Relaxed crystal structures

LaIrPbH2 (P63/mmc), relaxed in r2SCAN:
{"group": "P6_3/mmc", "cell": {"a": 4.705, "c": 8.529}, "sites": [["La", "2a", 0, 0, 0], ["Ir", "2c", "1/3", "2/3", 0.25], ["Pb", "2d", "1/3", "2/3", 0.75], ["H", "4f", "1/3", "2/3", 0.052]]}

LaIr4Pb (F-43m), relaxed in r2SCAN:
{"group": "F-43m", "cell": {"a": 7.657}, "sites": [["La", "4a", 0, 0, 0], ["Pb", "4c", 0.25, 0.25, 0.25], ["Ir", "16e", 0.6243, 0.6243, 0.6243]]}

LaIr4PbB4 (F222), relaxed in r2SCAN:
{"group": "F222", "cell": {"a": 6.065, "b": 9.374, "c": 10.72}, "sites": [["La", "4a", 0, 0, 0], ["Pb", "4c", 0.25, 0.25, 0.25], ["Ir", "8g", 0, 0, 0.3671], ["Ir", "8h", 0.25, 0.25, 0.8806], ["B", "8f", 0, 0.327, 0], ["B", "8i", 0.25, 0.9259, 0.25]]}

La2Ir5PbB2 (P4/mbm), relaxed in r2SCAN:
{"group": "P4/mbm", "cell": {"a": 9.954, "c": 3.334}, "sites": [["La", "4g", 0.3212, 0.8212, 0], ["Pb", "2a", 0, 0, 0], ["Ir", "8j", 0.2353, 0.0692, 0.5], ["Ir", "2c", 0, 0.5, 0.5], ["B", "4g", 0.1176, 0.6176, 0]]}

La3Ir9Pb2B4 (P6/mmm), relaxed in r2SCAN:
{"group": "P6/mmm", "cell": {"a": 5.708, "c": 10.372}, "sites": [["La", "1a", 0, 0, 0], ["La", "2e", 0, 0, 0.3462], ["Pb", "2c", "1/3", "2/3", 0], ["Ir", "6i", 0.5, 0, 0.2209], ["Ir", "3g", 0.5, 0, 0.5], ["B", "4h", "1/3", "2/3", 0.3524]]}

LaIr3PbB (P6/mmm), relaxed in r2SCAN:
{"group": "P6/mmm", "cell": {"a": 5.731, "c": 7.36}, "sites": [["La", "1a", 0, 0, 0], ["La", "1b", 0, 0, 0.5], ["Pb", "2c", "1/3", "2/3", 0], ["Ir", "6i", 0.5, 0, 0.3063], ["B", "2d", "1/3", "2/3", 0.5]]}

La3Ir9Pb2B4 (C2/m), no spin, relaxed in r2SCAN:
{"group": "C2/m", "cell": {"a": 5.741, "b": 9.823, "c": 10.55, "beta": 95.28}, "sites": [["La", "2a", 0, 0, 0], ["La", "4i", -0.0258, 0, 0.3451], ["Pb", "4g", 0, 0.3348, 0], ["Ir", "4i", 0.4475, 0, 0.2228], ["Ir", "8j", 0.2024, 0.2501, 0.2276], ["Ir", "2d", 0, 0.5, 0.5], ["Ir", "4f", 0.25, 0.25, 0.5], ["B", "8j", -0.0241, 0.3333, 0.3549]]}

La2Ir9Pb2B4 (P6/mmm), relaxed in r2SCAN:
{"group": "P6/mmm", "cell": {"a": 5.689, "c": 10.32}, "sites": [["La", "2e", 0, 0, 0.3245], ["Pb", "2c", "1/3", "2/3", 0], ["Ir", "6i", 0.5, 0, 0.2253], ["Ir", "3g", 0.5, 0, 0.5], ["B", "4h", "1/3", "2/3", 0.3554]]}

La2Ir9Pb3B4 (P6/mmm), relaxed in r2SCAN:
{"group": "P6/mmm", "cell": {"a": 5.722, "c": 10.38}, "sites": [["La", "2e", 0, 0, 0.338], ["Pb", "1a", 0, 0, 0], ["Pb", "2c", "1/3", "2/3", 0], ["Ir", "6i", 0.5, 0, 0.2249], ["Ir", "3g", 0.5, 0, 0.5], ["B", "4h", "1/3", "2/3", 0.3534]]}

LaIr5PbB2 (R-3m), no spin, relaxed in r2SCAN:
{"group": "R-3m", "cell": {"a": 5.593, "c": 31.254}, "sites": [["La", "6c", 0, 0, 0.0541], ["Pb", "6c", 0, 0, 0.1602], ["Ir", "9e", 0.5, 0, 0], ["Ir", "18h", 0.4963, 0.5037, 0.094], ["Ir", "3b", 0, 0, 0.5], ["B", "6c", 0, 0, 0.2835], ["B", "6c", 0, 0, 0.3821]]}

La3Ir9Pb2B4 (C2/m), no spin, relaxed in r2SCAN:
{"group": "C2/m", "cell": {"a": 9.931, "b": 5.679, "c": 10.532, "beta": 94.95}, "sites": [["La", "2a", 0, 0, 0], ["La", "4i", -0.0142, 0, 0.3455], ["Pb", "4i", 0.3329, 0, -0.0003], ["Ir", "4i", 0.4739, 0, 0.2282], ["Ir", "8j", 0.2223, 0.249, 0.2244], ["Ir", "2d", 0, 0.5, 0.5], ["Ir", "4f", 0.25, 0.25, 0.5], ["B", "4i", 0.32, 0, 0.3549], ["B", "4i", 0.6535, 0, 0.3546]]}

La2Ir9Be4Pb2 (P6/mmm), relaxed in r2SCAN:
{"group": "P6/mmm", "cell": {"a": 5.666, "c": 10.736}, "sites": [["La", "2e", 0, 0, 0.3247], ["Pb", "2c", "1/3", "2/3", 0], ["Ir", "6i", 0.5, 0, 0.2116], ["Ir", "3g", 0.5, 0, 0.5], ["Be", "4h", "1/3", "2/3", 0.3544]]}

LaIr3Be2 (P6/mmm), no spin, relaxed in r2SCAN:
{"group": "P6/mmm", "cell": {"a": 5.478, "c": 3.474}, "sites": [["La", "1a", 0, 0, 0], ["Be", "2c", "1/3", "2/3", 0], ["Ir", "3g", 0.5, 0, 0.5]]}
